Relaxed structures from a DFT study of Hf(OiPr)4 adsorbed on amorphous SiO2 with 4.1 F per nm²

They can include metastable forms and reference structures, such as a clean host or a free molecule. Learned potentials proposed many of the starting structures, and made any amorphous part.

A slab (C12F6H34HfO58Si29), relaxed in r2SCAN+rVV10 with the first 34 atoms held:
140
Lattice="12.0481 0 0 -0.1842 12.0409 0 0 0 34" pbc="T T F"
H 6.495 8.504 5
H 1.397 2.37 5.221
H 5.891 4.253 5.189
H 11.44 11.547 5.236
O 0.269 11.591 5.618
O 0.771 2.226 5.933
O 8.161 3.645 6.092
H 10.633 4.226 6.212
Si 6.606 3.958 6.436
Si 6.571 8.685 6.449
Si 0.771 0.764 6.654
O 7.192 10.182 6.744
H 2.94 4.14 6.884
Si 9.444 3.98 7.027
O 5.941 2.668 7.147
O 7.549 7.546 7.092
O 5.076 8.57 7.086
O 2.237 0.405 7.21
O 6.488 5.182 7.481
O 9.145 0.083 7.704
O 11.695 0.874 7.784
O 9.067 5.368 7.81
O 3.884 10.753 7.875
O 9.703 2.679 7.951
Si 7.654 6.183 7.968
Si 7.948 10.878 8
Si 3.326 0.06 8.346
Si 10.2 1.178 8.301
Si 4.285 9.267 8.312
O 8.806 9.659 8.647
O 2.967 8.441 8.835
O 6.863 11.426 9.101
O 5.329 9.28 9.562
O 2.308 11.819 9.685
Si 2.99 4.291 8.337
O 3.015 5.888 8.469
O 4.479 1.155 8.661
Si 5.358 2.515 8.658
O 4.353 3.725 8.995
O 1.761 3.625 9.168
O 7.31 6.47 9.517
Si 2.857 7.022 9.575
O 6.562 2.651 9.745
O 10.315 1.062 9.904
Si 9.193 9.5 10.223
O 1.416 6.792 10.291
O 10.678 10.034 10.476
O 4.135 7.037 10.586
O 11.739 3.17 10.666
Si 1.299 3.299 10.694
O 9.008 7.984 10.748
Si 7.091 11.5 10.709
O 9.071 3.14 10.827
Si 4.973 8.402 10.922
Si 10.447 2.251 11.015
Si 7.598 2.471 10.978
Si 7.666 7.1 10.95
Si 2.021 0.303 11.127
O 7.887 0.887 11.091
O 8.162 10.377 11.1
O 2.042 1.936 11.205
O 0.325 11.868 11.314
O 6.409 7.966 11.525
O 1.685 4.574 11.664
Si 1.172 6.12 11.748
O 5.828 11.324 11.718
Si 11.437 10.646 11.767
O 3.993 9.249 11.887
O 7.971 5.93 12.019
O 0.322 9.399 12.244
O 11.689 6.139 12.323
O 2.747 11.61 12.254
O 6.993 2.904 12.422
O 10.667 1.662 12.479
O 1.913 7.178 12.752
O 10.422 11.223 12.875
Si 3.361 10.284 12.961
Si 1.141 8.514 13.317
Si 5.876 11.426 13.356
Si 8.497 5.724 13.512
H 1.429 1.231 13.592
Si 10.159 0.586 13.662
F 9.117 4.283 13.664
O 8.672 1.274 13.832
Si 7.272 2.027 13.774
Si 11.265 6.572 13.842
O 6.114 0.9 13.867
O 9.67 6.768 13.89
O 2.277 9.503 13.895
F 7.113 10.603 13.868
O 4.54 10.76 13.947
H 11.717 2.907 14.188
O 0.009 7.905 14.326
H 2.114 2.634 14.411
C 1.461 1.769 14.536
F 7.331 5.894 14.54
F 11.668 5.402 14.82
O 11.226 1.042 14.906
C 0.074 2.216 14.926
F 7.084 2.985 15.005
F 9.442 11.472 14.982
H 1.882 1.113 15.299
H 9.422 8.76 15.508
H 2.469 11.052 16.205
C 0.02 2.831 16.305
H 0.658 3.714 16.322
H 7.517 9.913 16.546
H 11.054 3.135 16.567
H 7.298 8.16 16.638
C 9.36 8.799 16.603
H 1.212 8.953 16.641
Hf 10.754 11.663 16.618
H 9.395 6.649 16.839
H 10.995 7.42 16.904
O 0.603 11.512 16.871
C 7.905 8.996 16.992
O 10.131 9.903 17.041
H 0.39 2.133 17.059
C 1.873 10.95 17.123
C 9.946 7.526 17.187
H 7.807 1.838 17.448
C 1.728 9.474 17.449
H 2.707 9.013 17.592
H 7.571 0.118 17.816
O 10.168 0.775 17.931
H 2.82 0.742 17.973
H 7.809 9.061 18.079
C 7.816 1.094 18.246
C 2.553 11.727 18.237
H 9.891 7.557 18.278
H 1.141 9.348 18.362
H 3.556 11.338 18.422
C 9.181 1.036 18.911
H 7.04 1.354 18.969
H 1.971 11.645 19.159
H 9.412 2.02 19.342
H 8.863 11.038 19.575
C 9.067 12.023 20
H 10.06 12.005 20.451
H 8.518 0.184 20.783

A slab (C12F6H34HfO58Si29), relaxed in r2SCAN+rVV10 with the first 34 atoms held:
140
Lattice="12.0481 0 0 -0.1842 12.0409 0 0 0 34" pbc="T T F"
H 6.495 8.504 5
H 1.397 2.37 5.221
H 5.891 4.253 5.189
H 11.44 11.547 5.236
O 0.269 11.591 5.618
O 0.771 2.226 5.933
O 8.161 3.645 6.092
H 10.633 4.226 6.212
Si 6.606 3.958 6.436
Si 6.571 8.685 6.449
Si 0.771 0.764 6.654
O 7.192 10.182 6.744
H 2.94 4.14 6.884
Si 9.444 3.98 7.027
O 5.941 2.668 7.147
O 7.549 7.546 7.092
O 5.076 8.57 7.086
O 2.237 0.405 7.21
O 6.488 5.182 7.481
O 9.145 0.083 7.704
O 11.695 0.874 7.784
O 9.067 5.368 7.81
O 3.884 10.753 7.875
O 9.703 2.679 7.951
Si 7.654 6.183 7.968
Si 7.948 10.878 8
Si 3.326 0.06 8.346
Si 10.2 1.178 8.301
Si 4.285 9.267 8.312
O 8.806 9.659 8.647
O 2.967 8.441 8.835
O 6.863 11.426 9.101
O 5.329 9.28 9.562
O 2.308 11.819 9.685
Si 2.989 4.29 8.337
O 3.006 5.887 8.468
O 4.478 1.157 8.661
Si 5.357 2.517 8.656
O 4.355 3.728 8.993
O 1.766 3.616 9.172
O 7.314 6.468 9.517
Si 2.854 7.022 9.575
O 6.565 2.652 9.736
O 10.315 1.063 9.904
Si 9.191 9.502 10.225
O 1.415 6.793 10.295
O 10.67 10.044 10.491
O 4.138 7.032 10.581
O 11.741 3.172 10.663
Si 1.301 3.296 10.698
O 9.011 7.985 10.746
Si 7.088 11.501 10.709
O 9.07 3.142 10.824
Si 4.977 8.396 10.92
Si 10.448 2.255 11.012
Si 7.597 2.473 10.97
Si 7.672 7.097 10.951
Si 2.024 0.299 11.129
O 7.884 0.889 11.088
O 8.156 10.376 11.101
O 2.038 1.932 11.218
O 0.328 11.86 11.322
O 6.413 7.96 11.523
O 1.686 4.574 11.665
O 5.825 11.325 11.717
Si 1.171 6.12 11.752
Si 11.43 10.649 11.784
O 4 9.235 11.893
O 7.983 5.93 12.019
O 2.762 11.596 12.238
O 11.69 6.135 12.333
O 0.305 9.396 12.264
O 6.982 2.911 12.408
O 10.67 1.672 12.478
O 1.911 7.18 12.753
O 10.425 11.24 12.897
Si 3.365 10.274 12.96
Si 1.135 8.511 13.327
Si 5.87 11.429 13.354
Si 8.499 5.719 13.515
H 1.292 0.75 13.624
Si 10.156 0.609 13.667
F 9.115 4.274 13.664
O 8.657 1.283 13.814
Si 7.257 2.035 13.757
O 6.1 0.907 13.858
Si 11.265 6.562 13.854
O 9.67 6.759 13.907
O 2.276 9.502 13.895
F 7.112 10.617 13.873
O 4.54 10.755 13.947
H 11.969 2.807 14.065
H 2.28 2.062 14.276
O 0.015 7.892 14.342
C 1.468 1.368 14.5
F 7.321 5.876 14.531
F 11.664 5.391 14.831
O 11.165 1.123 14.938
C 0.205 2.113 14.857
F 7.061 2.992 14.989
F 9.421 11.513 15.001
H 1.769 0.718 15.323
H 8.831 9.061 15.453
H 1.089 3.597 16.094
C 0.309 2.839 16.176
H 11.423 3.333 16.433
H 7.998 7.79 16.36
C 8.747 8.581 16.429
H 2.448 10.68 16.365
H 9.71 8.127 16.68
Hf 10.538 0.01 16.799
H 8.588 3.72 16.913
H 0.59 9.01 16.883
H 0.587 2.152 16.978
H 7.402 10.054 17.215
H 7.237 1.572 17.251
O 0.11 11.615 17.307
H 2.892 0.021 17.447
C 2.426 11.009 17.406
C 8.362 9.595 17.493
O 9.331 10.623 17.548
O 9.881 1.547 17.727
C 0.606 9.345 17.924
C 8.85 3.688 17.973
H 3.168 10.432 17.962
C 1.042 10.799 17.995
H 9.821 4.166 18.111
C 7.549 1.55 18.299
H 11.652 9.227 18.338
C 8.89 2.247 18.454
H 8.104 4.259 18.529
H 1.294 8.707 18.482
H 7.621 0.51 18.623
H 6.779 2.047 18.892
H 7.453 8.199 18.867
C 8.23 8.965 18.868
H 1.049 11.12 19.045
H 9.175 8.498 19.157
H 9.184 2.229 19.512
H 7.976 9.719 19.615

A slab (C12F6H34HfO58Si29), relaxed in r2SCAN+rVV10 with the first 34 atoms held:
140
Lattice="12.0481 0 0 -0.1842 12.0409 0 0 0 34" pbc="T T F"
H 6.495 8.504 5
H 1.397 2.37 5.221
H 5.891 4.253 5.189
H 11.44 11.547 5.236
O 0.269 11.591 5.618
O 0.771 2.226 5.933
O 8.161 3.645 6.092
H 10.633 4.226 6.212
Si 6.606 3.958 6.436
Si 6.571 8.685 6.449
Si 0.771 0.764 6.654
O 7.192 10.182 6.744
H 2.94 4.14 6.884
Si 9.444 3.98 7.027
O 5.941 2.668 7.147
O 7.549 7.546 7.092
O 5.076 8.57 7.086
O 2.237 0.405 7.21
O 6.488 5.182 7.481
O 9.145 0.083 7.704
O 11.695 0.874 7.784
O 9.067 5.368 7.81
O 3.884 10.753 7.875
O 9.703 2.679 7.951
Si 7.654 6.183 7.968
Si 7.948 10.878 8
Si 3.326 0.06 8.346
Si 10.2 1.178 8.301
Si 4.285 9.267 8.312
O 8.806 9.659 8.647
O 2.967 8.441 8.835
O 6.863 11.426 9.101
O 5.329 9.28 9.562
O 2.308 11.819 9.685
Si 3.016 4.293 8.328
O 3.012 5.888 8.463
O 4.472 1.163 8.658
Si 5.359 2.514 8.659
O 4.387 3.748 8.989
O 1.811 3.571 9.136
O 7.313 6.452 9.52
Si 2.85 7.021 9.57
O 6.543 2.617 9.773
O 10.354 1.109 9.904
Si 9.187 9.485 10.226
O 1.401 6.788 10.269
O 10.656 10.037 10.532
O 11.747 3.296 10.55
O 4.131 7.032 10.579
Si 1.32 3.307 10.661
O 9.013 7.965 10.734
Si 7.101 11.495 10.709
O 9.045 3.189 10.756
Si 10.466 2.386 10.905
Si 4.973 8.393 10.924
Si 7.612 2.445 10.972
Si 7.672 7.082 10.954
Si 2.01 0.272 11.143
O 7.958 0.87 11.06
O 8.138 10.344 11.1
O 1.955 1.908 11.212
O 0.341 11.775 11.401
O 6.412 7.945 11.519
O 1.757 4.576 11.607
Si 1.2 6.109 11.733
O 5.847 11.354 11.73
O 4.017 9.234 11.91
Si 11.392 10.606 11.858
O 8 5.926 12.03
O 2.808 11.588 12.201
O 11.736 6.031 12.346
O 10.728 1.866 12.401
O 0.138 9.317 12.426
O 7.073 2.819 12.459
O 1.923 7.204 12.703
O 10.332 11.303 12.889
Si 3.356 10.275 12.971
Si 1.109 8.461 13.398
Si 5.893 11.376 13.37
Si 10.26 0.758 13.464
Si 8.541 5.664 13.511
F 9.142 4.207 13.589
H 3.355 1.634 13.765
Si 7.351 1.939 13.806
H 1.089 2.715 13.782
O 6.185 0.835 13.926
O 8.735 1.108 13.854
Si 11.329 6.391 13.889
O 9.737 6.661 13.932
O 2.251 9.498 13.881
F 7.122 10.522 13.858
O 4.548 10.734 13.954
O 0.124 7.665 14.424
H 2.331 3.78 14.466
F 7.372 5.796 14.54
C 1.791 2.841 14.608
C 2.753 1.668 14.684
O 2.025 0.452 14.758
F 11.117 0.966 14.769
F 11.658 5.166 14.82
F 7.233 2.891 15.043
H 10.161 8.976 15.22
H 1.211 2.91 15.532
O 11.676 10.299 15.527
H 9.085 11.157 15.546
H 4.317 2.684 15.793
H 4.341 0.921 15.945
C 3.691 1.793 15.876
H 3.737 8.499 15.956
C 10.536 9.616 16.027
Hf 1.001 11.506 16.222
C 9.438 10.596 16.41
H 4.962 10.577 16.694
H 3.11 1.874 16.802
H 8.58 10.06 16.824
H 11.199 2.918 16.896
H 2.414 7.853 16.944
H 11.753 8.082 16.941
C 3.394 8.332 16.979
O 2.327 10.471 17.133
C 10.933 8.747 17.211
H 9.806 11.301 17.16
O 0.447 0.684 17.488
H 10.036 1.738 17.511
H 4.094 7.655 17.473
H 10.089 8.145 17.555
C 3.311 9.658 17.719
C 4.644 10.388 17.722
C 10.856 2.404 17.794
H 11.261 9.377 18.045
H 5.412 9.792 18.219
H 4.557 11.344 18.24
C 11.985 1.604 18.423
H 10.474 3.146 18.497
H 0.752 2.292 18.691
H 3.008 9.466 18.759
H 10.718 0.184 19.431
C 11.541 0.861 19.672
H 0.317 0.273 20.079
H 11.199 1.559 20.439

The free adsorbate (C12H28HfO4), relaxed in r2SCAN+rVV10:
45
C12H28HfO4
Hf 0.1 0.202 -0.531
C 2.644 -0.856 2.176
C 2.905 -1.016 0.687
C 3.176 -2.462 0.306
O 1.803 -0.538 -0.042
H 3.508 -1.174 2.763
H 1.783 -1.462 2.469
H 2.425 0.187 2.413
H 3.778 -0.408 0.411
H 2.32 -3.085 0.575
H 4.059 -2.842 0.823
H 3.339 -2.547 -0.769
C -2.873 1.682 1.468
C -1.453 1.589 2.002
C -1.346 0.628 3.175
O -0.587 1.175 0.974
H -2.916 2.367 0.621
H -3.559 2.04 2.239
H -3.207 0.697 1.134
H -1.128 2.586 2.329
H -0.315 0.564 3.523
H -1.67 -0.37 2.866
H -1.975 0.953 4.006
C -0.89 -3.554 -0.603
C -1.797 -2.433 -1.082
C -3.089 -2.361 -0.283
O -1.124 -1.204 -0.992
H -0.641 -3.406 0.451
H 0.038 -3.565 -1.176
H -1.377 -4.525 -0.71
H -2.044 -2.602 -2.139
H -2.863 -2.19 0.772
H -3.712 -1.54 -0.64
H -3.654 -3.291 -0.371
C 2.142 2.631 -2.917
C 0.631 2.503 -2.817
C -0.01 3.749 -2.226
O 0.301 1.384 -2.036
H 2.576 1.715 -3.32
H 2.567 2.805 -1.925
H 2.423 3.464 -3.565
H 0.222 2.338 -3.824
H -1.092 3.624 -2.158
H 0.201 4.627 -2.839
H 0.38 3.925 -1.22
